Relaxed point defects in BaLu2Se4 (Pnma)

Each is one defect in a periodic cell, named by the atoms that it adds and removes. Nearby atoms may have rearranged, and its site needn't be the most stable one. Unless it was free, the lattice is the bulk crystal's, which may come from another functional.

Ba in place of one Se atom (Ba13Lu24Se47, charge +4), relaxed in r2SCAN+rVV10:
84
Lattice="0 -12.2977 0 -12.6144 0 0 0 0 -14.8576" pbc="T T T"
Se -4.695 -11.273 -14.545
Se -4.686 -7.16 -14.538
Se -4.684 -3.089 -14.539
Se -1.056 -11.273 -13.729
Se -1.056 -7.198 -13.587
Se -1.055 -3.049 -13.585
Lu -7.249 -11.272 -13.456
Lu -7.23 -7.154 -13.428
Lu -7.229 -3.093 -13.429
Lu -11.797 -9.24 -13.3
Lu -11.797 -1.005 -13.298
Lu -11.818 -5.122 -13.217
Se -9.967 -11.274 -12.588
Se -9.977 -7.14 -12.646
Se -9.976 -3.108 -12.648
Ba -3.289 -9.219 -12.449
Ba -3.275 -5.126 -12.369
Ba -3.288 -1.032 -12.448
Se -6.558 -9.225 -11.683
Se -6.556 -1.022 -11.683
Se -6.583 -5.122 -11.64
Se -0.226 -5.122 -10.584
Se -0.143 -9.341 -10.535
Se -0.14 -0.904 -10.532
Ba -9.429 -9.041 -10.237
Ba -9.425 -1.21 -10.24
Se -3.914 -11.273 -9.867
Ba -9.565 -5.124 -9.909
Se -3.657 -7.218 -9.723
Se -3.656 -3.031 -9.722
Lu -1.408 -11.272 -9.059
Lu -5.576 -9.14 -9.068
Lu -5.464 -5.124 -9.059
Lu -5.575 -1.109 -9.068
Lu -0.945 -7.191 -8.899
Lu -0.945 -3.055 -8.897
Se -7.391 -7.136 -8.575
Se -7.391 -3.111 -8.573
Se -7.596 -11.273 -8.543
Se -10.99 -7.332 -7.716
Se -10.99 -2.911 -7.713
Ba -10.541 -11.283 -7.371
Se -1.521 -5.123 -7.088
Se -1.345 -9.349 -7.041
Se -1.342 -0.897 -7.038
Se -5.224 -9.228 -6.346
Se -5.245 -5.126 -6.317
Se -5.224 -1.021 -6.345
Lu -11.556 -5.123 -6.052
Lu -6.979 -11.273 -5.761
Lu -7.11 -7.152 -5.828
Lu -7.109 -3.098 -5.826
Lu -11.756 -8.811 -5.492
Lu -11.757 -1.437 -5.484
Se -8.993 -9.281 -5.176
Se -8.993 -0.97 -5.173
Se -8.913 -5.124 -5.084
Ba -3.069 -7.159 -4.975
Ba -3.073 -3.09 -4.975
Ba -3.031 -11.273 -4.943
Se -12.186 -11.272 -4.325
Se -12.408 -6.843 -4.037
Se -12.411 -3.41 -4.035
Se -6.029 -7.194 -3.259
Se -6.028 -3.057 -3.258
Se -5.996 -11.274 -3.227
Ba -9.312 -11.272 -2.411
Se -2.575 -9.22 -2.395
Ba -9.333 -7.143 -2.39
Ba -9.333 -3.103 -2.39
Se -2.575 -1.028 -2.396
Se -2.644 -5.125 -2.337
Lu -0.807 -11.275 -1.608
Lu -5.289 -9.207 -1.498
Lu -0.9 -7.15 -1.461
Lu -5.32 -5.126 -1.519
Lu -0.902 -3.1 -1.459
Lu -5.289 -1.043 -1.497
Se -11.579 -9.206 -1.186
Se -11.578 -1.044 -1.186
Se -11.59 -5.123 -1.062
Se -7.845 -9.212 -0.383
Se -7.851 -5.124 -0.371
Se -7.845 -1.036 -0.384

Ba in place of one Se atom (Ba13Lu24Se47, charge +3, atomic moments summing to 0.3 μB), loosely relaxed in r2SCAN+rVV10:
84
Lattice="0 -12.2977 0 -12.6144 0 0 0 0 -14.8576" pbc="T T T"
Se -4.297 -11.273 -14.609
Se -4.768 -7.2 -14.466
Se -4.768 -3.05 -14.465
Ba -9.951 -11.276 -13.911
Se -1.276 -7.006 -13.779
Se -1.281 -3.244 -13.779
Se -0.86 -11.273 -13.585
Lu -6.614 -11.271 -13.455
Lu -7.304 -7.169 -13.365
Lu -7.304 -3.079 -13.364
Lu -11.846 -5.12 -13.212
Lu -12.186 -8.844 -13.118
Lu -12.194 -1.403 -13.125
Se -10.057 -7.237 -12.534
Se -10.058 -3 -12.535
Ba -3.287 -9.189 -12.263
Ba -3.439 -5.126 -12.279
Ba -3.29 -1.06 -12.263
Se -6.66 -9.261 -11.634
Se -6.706 -5.124 -11.605
Se -6.661 -0.987 -11.634
Se -0.358 -9.21 -10.564
Se -0.342 -5.124 -10.635
Se -0.358 -1.036 -10.567
Ba -9.639 -9.233 -9.806
Ba -9.629 -5.123 -9.847
Ba -9.64 -1.013 -9.803
Se -3.745 -11.274 -9.74
Se -3.749 -7.173 -9.704
Se -3.748 -3.074 -9.705
Lu -5.547 -9.224 -8.985
Lu -5.564 -5.124 -8.986
Lu -5.55 -1.026 -8.987
Lu -1.06 -11.271 -8.818
Lu -1.034 -7.142 -8.833
Lu -1.033 -3.104 -8.834
Se -7.411 -11.272 -8.559
Se -7.42 -7.181 -8.565
Se -7.422 -3.066 -8.563
Se -11.1 -11.272 -7.759
Se -11.074 -7.172 -7.76
Se -11.075 -3.074 -7.76
Se -1.588 -9.216 -7.018
Se -1.573 -5.123 -7.002
Se -1.587 -1.031 -7.019
Se -5.24 -9.213 -6.273
Se -5.249 -5.124 -6.273
Se -5.239 -1.037 -6.274
Lu -11.642 -9.229 -5.92
Lu -11.603 -5.123 -5.919
Lu -11.641 -1.019 -5.919
Lu -7.066 -11.273 -5.844
Lu -7.115 -7.161 -5.827
Lu -7.113 -3.086 -5.825
Se -8.907 -9.216 -5.135
Se -8.906 -1.032 -5.133
Ba -3.033 -11.274 -4.96
Ba -3.05 -7.165 -4.964
Se -8.908 -5.123 -5.044
Ba -3.049 -3.082 -4.966
Se -12.279 -7.182 -4.171
Se -12.279 -3.066 -4.169
Se -12.301 -11.273 -4.132
Se -5.959 -11.275 -3.215
Se -6.009 -7.165 -3.204
Se -6.009 -3.086 -3.201
Ba -9.3 -11.27 -2.713
Ba -9.313 -7.189 -2.454
Ba -9.313 -3.057 -2.452
Se -2.525 -9.207 -2.363
Se -2.525 -1.046 -2.361
Se -2.609 -5.126 -2.328
Lu -0.776 -7.127 -1.663
Lu -0.775 -3.131 -1.661
Lu -5.197 -9.18 -1.561
Lu -5.197 -1.07 -1.558
Lu -0.805 -11.277 -1.545
Lu -5.316 -5.126 -1.44
Se -11.514 -5.128 -1.085
Se -11.514 -9.209 -0.976
Se -11.513 -1.042 -0.979
Se -7.751 -9.35 -0.329
Se -7.892 -5.124 -0.335
Se -7.751 -0.9 -0.329

Lu in place of one Se atom (Ba12Lu25Se47, charge +1), loosely relaxed in r2SCAN+rVV10:
84
Lattice="0 -12.2977 0 -12.6144 0 0 0 0 -14.8576" pbc="T T T"
Lu -9.969 -11.287 -14.531
Se -4.578 -11.282 -14.516
Se -4.804 -7.205 -14.472
Se -4.801 -3.052 -14.475
Se -0.982 -11.28 -13.679
Se -1.167 -7.118 -13.73
Se -1.168 -3.141 -13.731
Lu -7.347 -7.159 -13.365
Lu -7.344 -3.091 -13.361
Lu -6.941 -11.274 -13.254
Lu -11.842 -5.13 -13.238
Lu -12.027 -9.044 -13.092
Lu -12.03 -1.217 -13.089
Se -10.051 -7.189 -12.51
Se -10.052 -3.067 -12.511
Ba -3.356 -5.132 -12.356
Ba -3.281 -9.212 -12.326
Ba -3.281 -1.048 -12.328
Se -6.599 -9.163 -11.591
Se -6.664 -5.126 -11.623
Se -6.599 -1.084 -11.59
Se -0.333 -9.229 -10.559
Se -0.338 -5.125 -10.634
Se -0.336 -1.02 -10.559
Ba -9.582 -9.239 -9.916
Ba -9.607 -5.12 -9.889
Ba -9.583 -0.997 -9.922
Se -3.721 -11.274 -9.745
Se -3.709 -7.163 -9.728
Se -3.711 -3.09 -9.732
Lu -5.498 -9.206 -8.992
Lu -5.54 -5.126 -9.018
Lu -5.496 -1.047 -8.994
Lu -1.046 -11.273 -8.824
Lu -1.011 -7.141 -8.845
Lu -1.011 -3.107 -8.845
Se -7.368 -11.274 -8.593
Se -7.398 -7.177 -8.553
Se -7.396 -3.071 -8.551
Se -11.067 -11.271 -7.796
Se -11.046 -7.169 -7.781
Se -11.046 -3.077 -7.785
Se -1.585 -9.214 -7.02
Se -1.552 -5.123 -6.995
Se -1.582 -1.034 -7.019
Se -5.215 -9.212 -6.269
Se -5.21 -5.126 -6.284
Se -5.214 -1.035 -6.269
Lu -11.631 -9.212 -5.969
Lu -11.627 -1.034 -5.97
Lu -7.048 -11.272 -5.889
Lu -11.587 -5.12 -5.922
Lu -7.081 -7.15 -5.821
Lu -7.079 -3.098 -5.819
Se -8.89 -9.197 -5.208
Se -8.888 -1.051 -5.203
Se -8.889 -5.124 -5.052
Ba -3.032 -11.271 -4.92
Ba -3.028 -7.171 -4.913
Ba -3.025 -3.08 -4.915
Se -12.304 -11.274 -4.19
Se -12.27 -7.194 -4.166
Se -12.269 -3.051 -4.164
Se -5.999 -11.276 -3.223
Se -6.013 -7.203 -3.191
Se -6.01 -3.065 -3.189
Ba -9.31 -11.267 -2.885
Ba -9.318 -7.194 -2.452
Ba -9.316 -3.049 -2.453
Se -2.57 -9.215 -2.301
Se -2.59 -5.129 -2.294
Se -2.567 -1.036 -2.315
Lu -0.782 -11.282 -1.586
Lu -0.763 -7.154 -1.607
Lu -0.769 -3.105 -1.605
Lu -5.274 -9.237 -1.474
Lu -5.272 -1.024 -1.486
Lu -5.33 -5.134 -1.446
Se -11.508 -5.124 -1.113
Se -11.459 -9.269 -1.001
Se -11.46 -0.987 -1.004
Se -7.898 -5.124 -0.352
Se -7.901 -9.377 -0.283
Se -7.888 -0.884 -0.291

Lu in place of one Se atom (Ba12Lu25Se47, charge +3), loosely relaxed in r2SCAN+rVV10:
84
Lattice="0 -12.2977 0 -12.6144 0 0 0 0 -14.8576" pbc="T T T"
Lu -9.975 -11.273 -14.618
Se -4.541 -11.276 -14.517
Se -4.805 -7.212 -14.476
Se -4.804 -3.043 -14.478
Se -0.988 -11.275 -13.672
Se -1.146 -7.123 -13.746
Se -1.147 -3.127 -13.747
Lu -6.875 -11.277 -13.256
Lu -7.336 -7.15 -13.341
Lu -7.334 -3.101 -13.341
Lu -11.832 -5.122 -13.207
Lu -12.024 -9.054 -13.071
Lu -12.022 -1.197 -13.072
Se -10.045 -7.207 -12.503
Se -10.043 -3.044 -12.5
Ba -3.353 -5.127 -12.356
Ba -3.272 -9.199 -12.314
Ba -3.272 -1.054 -12.313
Se -6.603 -9.176 -11.594
Se -6.658 -5.126 -11.613
Se -6.601 -1.078 -11.593
Se -0.317 -9.235 -10.556
Se -0.332 -5.125 -10.633
Se -0.319 -1.015 -10.558
Ba -9.581 -9.236 -9.856
Ba -9.603 -5.126 -9.85
Ba -9.579 -1.014 -9.851
Se -3.717 -11.273 -9.757
Se -3.702 -7.16 -9.738
Se -3.702 -3.093 -9.738
Lu -5.484 -9.201 -8.987
Lu -5.52 -5.128 -9.003
Lu -5.482 -1.049 -8.99
Lu -1.049 -11.274 -8.82
Lu -1.01 -7.142 -8.844
Lu -1.009 -3.107 -8.844
Se -7.352 -11.274 -8.598
Se -7.384 -7.175 -8.558
Se -7.382 -3.076 -8.559
Se -11.075 -11.274 -7.78
Se -11.051 -7.171 -7.769
Se -11.053 -3.082 -7.769
Se -1.593 -9.213 -7.026
Se -1.555 -5.124 -6.996
Se -1.594 -1.038 -7.025
Se -5.221 -9.213 -6.264
Se -5.214 -5.126 -6.27
Se -5.219 -1.041 -6.267
Lu -11.648 -9.22 -5.962
Lu -11.648 -1.033 -5.964
Lu -7.044 -11.276 -5.901
Lu -11.594 -5.127 -5.915
Lu -7.086 -7.148 -5.829
Lu -7.085 -3.102 -5.828
Se -8.896 -9.192 -5.227
Se -8.897 -1.059 -5.223
Ba -3.034 -11.275 -4.955
Se -8.895 -5.125 -5.042
Ba -3.033 -7.171 -4.939
Ba -3.033 -3.08 -4.939
Se -12.321 -11.276 -4.173
Se -12.275 -7.201 -4.156
Se -12.273 -3.051 -4.155
Se -5.987 -11.277 -3.224
Se -6.029 -7.194 -3.186
Se -6.029 -3.063 -3.183
Ba -9.279 -11.269 -2.95
Ba -9.319 -7.193 -2.467
Ba -9.318 -3.054 -2.465
Se -2.573 -9.21 -2.314
Se -2.609 -5.128 -2.287
Se -2.572 -1.046 -2.312
Lu -0.853 -11.278 -1.59
Lu -0.791 -7.133 -1.63
Lu -0.789 -3.124 -1.629
Lu -5.266 -9.224 -1.504
Lu -5.265 -1.033 -1.503
Lu -5.351 -5.128 -1.441
Se -11.523 -5.128 -1.099
Se -11.464 -9.301 -1.017
Se -11.462 -0.951 -1.02
Se -7.898 -9.404 -0.278
Se -7.916 -5.126 -0.341
Se -7.898 -0.849 -0.275

Lu in place of one Se atom (Ba12Lu25Se47, charge +5), loosely relaxed in r2SCAN+rVV10:
84
Lattice="0 -12.2977 0 -12.6144 0 0 0 0 -14.8576" pbc="T T T"
Se -4.712 -11.275 -14.518
Se -4.724 -7.159 -14.52
Se -4.725 -3.091 -14.521
Se -1.101 -11.275 -13.667
Se -1.083 -3.053 -13.651
Se -1.082 -7.196 -13.649
Lu -7.28 -11.271 -13.436
Lu -7.277 -7.158 -13.405
Lu -7.276 -3.091 -13.403
Lu -11.822 -9.23 -13.318
Lu -11.839 -5.123 -13.258
Lu -11.822 -1.02 -13.316
Se -10.008 -11.276 -12.618
Se -10.018 -7.165 -12.64
Se -10.017 -3.085 -12.637
Ba -3.318 -9.216 -12.42
Ba -3.292 -5.127 -12.4
Ba -3.316 -1.039 -12.419
Se -6.638 -9.242 -11.641
Se -6.616 -5.125 -11.641
Se -6.639 -1.003 -11.64
Se -0.25 -9.307 -10.602
Se -0.278 -5.126 -10.644
Se -0.253 -0.943 -10.602
Ba -9.563 -9.118 -10.168
Ba -9.562 -1.133 -10.163
Ba -9.583 -5.125 -9.992
Se -3.928 -11.275 -9.794
Se -3.72 -7.192 -9.753
Se -3.72 -3.063 -9.755
Lu -5.588 -9.101 -9.084
Lu -5.539 -5.127 -9.08
Lu -5.586 -1.153 -9.088
Lu -1.354 -11.273 -9.042
Lu -1.01 -7.165 -8.954
Lu -1.01 -3.087 -8.956
Se -7.445 -7.15 -8.562
Se -7.444 -3.1 -8.56
Se -7.822 -11.273 -8.344
Se -11.014 -7.256 -7.816
Se -11.015 -3.001 -7.816
Se -1.515 -9.266 -7.096
Se -1.535 -5.126 -7.104
Se -1.515 -0.987 -7.097
Lu -9.848 -11.265 -6.524
Se -5.178 -9.194 -6.364
Se -5.17 -1.063 -6.368
Se -5.206 -5.125 -6.344
Lu -11.572 -5.128 -6.069
Lu -11.85 -8.758 -5.761
Lu -7.056 -7.096 -5.836
Lu -7.056 -3.155 -5.835
Lu -11.849 -1.49 -5.767
Lu -6.711 -11.284 -5.698
Se -8.924 -1.004 -5.153
Se -8.926 -9.239 -5.144
Se -8.908 -5.123 -5.095
Ba -2.957 -11.275 -4.953
Ba -3.06 -7.135 -4.948
Ba -3.058 -3.118 -4.949
Se -11.98 -11.275 -4.708
Se -12.385 -6.904 -4.097
Se -12.383 -3.345 -4.101
Se -6.04 -7.205 -3.254
Se -6.039 -3.048 -3.253
Se -5.972 -11.274 -3.172
Se -2.579 -9.236 -2.416
Ba -9.356 -7.141 -2.379
Ba -9.354 -3.105 -2.38
Se -2.578 -1.016 -2.418
Ba -9.312 -11.273 -2.329
Se -2.66 -5.125 -2.324
Lu -0.905 -11.277 -1.467
Lu -5.283 -9.194 -1.459
Lu -0.903 -7.156 -1.505
Lu -5.351 -5.126 -1.513
Lu -0.902 -3.096 -1.506
Lu -5.281 -1.056 -1.461
Se -11.623 -9.253 -1.234
Se -11.621 -0.998 -1.233
Se -11.608 -5.124 -1.113
Se -7.853 -9.206 -0.376
Se -7.879 -5.124 -0.364
Se -7.849 -1.043 -0.374

Lu in place of one Se atom (Ba12Lu25Se47, charge +2, atomic moments summing to 0.6 μB), relaxed in r2SCAN+rVV10:
84
Lattice="0 -12.2977 0 -12.6144 0 0 0 0 -14.8576" pbc="T T T"
Lu -9.906 -11.276 -14.476
Se -4.543 -11.277 -14.543
Se -4.792 -7.201 -14.478
Se -4.792 -3.056 -14.479
Se -1.175 -7.105 -13.752
Se -1.174 -3.147 -13.753
Se -1.057 -11.276 -13.68
Lu -7.342 -7.164 -13.366
Lu -7.341 -3.09 -13.365
Lu -6.914 -11.277 -13.239
Lu -11.849 -5.126 -13.217
Lu -12.064 -9.068 -13.093
Lu -12.064 -1.185 -13.092
Se -10.058 -7.211 -12.515
Se -10.058 -3.041 -12.514
Ba -3.361 -5.127 -12.355
Ba -3.302 -9.207 -12.334
Ba -3.303 -1.048 -12.335
Se -6.612 -9.153 -11.583
Se -6.668 -5.127 -11.624
Se -6.612 -1.102 -11.581
Se -0.344 -9.235 -10.558
Se -0.34 -5.125 -10.634
Se -0.348 -1.014 -10.559
Ba -9.587 -9.234 -9.891
Ba -9.605 -5.124 -9.869
Ba -9.586 -1.015 -9.891
Se -3.721 -11.274 -9.751
Se -3.712 -7.159 -9.735
Se -3.711 -3.092 -9.736
Lu -5.501 -9.203 -8.996
Lu -5.542 -5.125 -9.016
Lu -5.5 -1.049 -8.997
Lu -1.05 -11.274 -8.816
Lu -1.015 -7.144 -8.847
Lu -1.014 -3.105 -8.847
Se -7.368 -11.274 -8.595
Se -7.395 -7.176 -8.547
Se -7.395 -3.073 -8.547
Se -11.063 -11.274 -7.794
Se -11.052 -7.17 -7.779
Se -11.053 -3.08 -7.781
Se -1.585 -9.208 -7.016
Se -1.548 -5.125 -6.994
Se -1.584 -1.041 -7.015
Se -5.213 -9.213 -6.271
Se -5.208 -5.126 -6.283
Se -5.211 -1.039 -6.271
Lu -11.625 -9.221 -5.968
Lu -11.624 -1.029 -5.968
Lu -7.04 -11.276 -5.893
Lu -11.582 -5.124 -5.92
Lu -7.075 -7.15 -5.817
Lu -7.075 -3.1 -5.816
Se -8.886 -9.2 -5.199
Se -8.886 -1.05 -5.195
Se -8.888 -5.125 -5.044
Ba -3.022 -11.274 -4.937
Ba -3.027 -7.169 -4.925
Ba -3.025 -3.081 -4.925
Se -12.295 -11.274 -4.181
Se -12.262 -7.2 -4.167
Se -12.26 -3.051 -4.165
Se -5.98 -11.277 -3.234
Se -6.003 -7.194 -3.193
Se -6.002 -3.067 -3.191
Ba -9.275 -11.269 -2.868
Ba -9.307 -7.199 -2.457
Ba -9.307 -3.048 -2.455
Se -2.566 -9.209 -2.307
Se -2.59 -5.126 -2.288
Se -2.565 -1.042 -2.309
Lu -0.811 -11.276 -1.583
Lu -0.766 -7.148 -1.623
Lu -0.766 -3.106 -1.622
Lu -5.277 -9.24 -1.479
Lu -5.328 -5.131 -1.451
Lu -5.277 -1.019 -1.481
Se -11.51 -5.127 -1.1
Se -11.464 -9.297 -1.005
Se -11.465 -0.954 -1.005
Se -7.902 -5.127 -0.357
Se -7.878 -9.367 -0.31
Se -7.88 -0.888 -0.311

Lu in place of one Se atom (Ba12Lu25Se47, charge +4, atomic moments summing to 0.4 μB), loosely relaxed in r2SCAN+rVV10:
84
Lattice="0 -12.2977 0 -12.6144 0 0 0 0 -14.8576" pbc="T T T"
Lu -10.019 -11.271 -14.616
Se -4.456 -11.277 -14.536
Se -4.813 -7.219 -14.471
Se -4.812 -3.034 -14.473
Se -1.2 -7.072 -13.773
Se -1.2 -3.178 -13.773
Se -0.839 -11.275 -13.647
Lu -6.783 -11.275 -13.298
Lu -7.331 -7.15 -13.336
Lu -7.33 -3.1 -13.337
Lu -11.823 -5.123 -13.208
Lu -12.082 -8.92 -13.09
Lu -12.082 -1.33 -13.094
Se -10.044 -7.215 -12.494
Se -10.043 -3.035 -12.492
Ba -3.263 -9.197 -12.299
Ba -3.395 -5.127 -12.335
Ba -3.264 -1.057 -12.298
Se -6.629 -9.199 -11.596
Se -6.673 -5.125 -11.606
Se -6.625 -1.054 -11.596
Se -0.289 -9.24 -10.568
Se -0.332 -5.125 -10.647
Se -0.29 -1.012 -10.57
Se -3.716 -11.274 -9.768
Ba -9.576 -9.205 -9.777
Ba -9.602 -5.126 -9.832
Ba -9.573 -1.046 -9.777
Se -3.703 -7.166 -9.742
Se -3.702 -3.086 -9.741
Lu -5.482 -9.203 -8.985
Lu -5.51 -5.126 -8.99
Lu -5.48 -1.048 -8.988
Lu -1.01 -7.14 -8.852
Lu -1.008 -3.109 -8.852
Lu -1.049 -11.275 -8.825
Se -7.35 -11.274 -8.601
Se -7.372 -7.168 -8.552
Se -7.372 -3.082 -8.553
Se -11.08 -11.275 -7.778
Se -11.059 -7.164 -7.76
Se -11.058 -3.088 -7.759
Se -1.592 -9.214 -7.041
Se -1.557 -5.125 -7.008
Se -1.593 -1.038 -7.039
Se -5.223 -9.214 -6.264
Se -5.217 -5.126 -6.261
Se -5.221 -1.041 -6.267
Lu -11.654 -9.222 -5.961
Lu -11.655 -1.031 -5.961
Lu -7.039 -11.277 -5.907
Lu -11.601 -5.126 -5.911
Lu -7.088 -7.149 -5.822
Lu -7.088 -3.102 -5.822
Se -8.9 -9.197 -5.241
Se -8.901 -1.055 -5.235
Ba -3.032 -11.275 -4.967
Ba -3.036 -7.173 -4.957
Se -8.901 -5.125 -5.047
Ba -3.035 -3.078 -4.957
Se -12.32 -11.275 -4.162
Se -12.276 -7.206 -4.157
Se -12.275 -3.048 -4.156
Se -5.985 -11.276 -3.218
Se -6.03 -7.198 -3.178
Se -6.03 -3.059 -3.177
Ba -9.273 -11.269 -2.97
Ba -9.312 -7.189 -2.479
Ba -9.311 -3.057 -2.477
Se -2.564 -9.209 -2.313
Se -2.623 -5.128 -2.303
Se -2.564 -1.048 -2.312
Lu -0.801 -7.109 -1.659
Lu -0.8 -3.148 -1.657
Lu -0.852 -11.279 -1.594
Lu -5.254 -9.22 -1.509
Lu -5.255 -1.034 -1.51
Lu -5.356 -5.128 -1.439
Se -11.52 -5.128 -1.098
Se -11.452 -9.289 -1.002
Se -11.449 -0.963 -1.002
Se -7.927 -9.437 -0.252
Se -7.92 -5.126 -0.333
Se -7.928 -0.815 -0.248
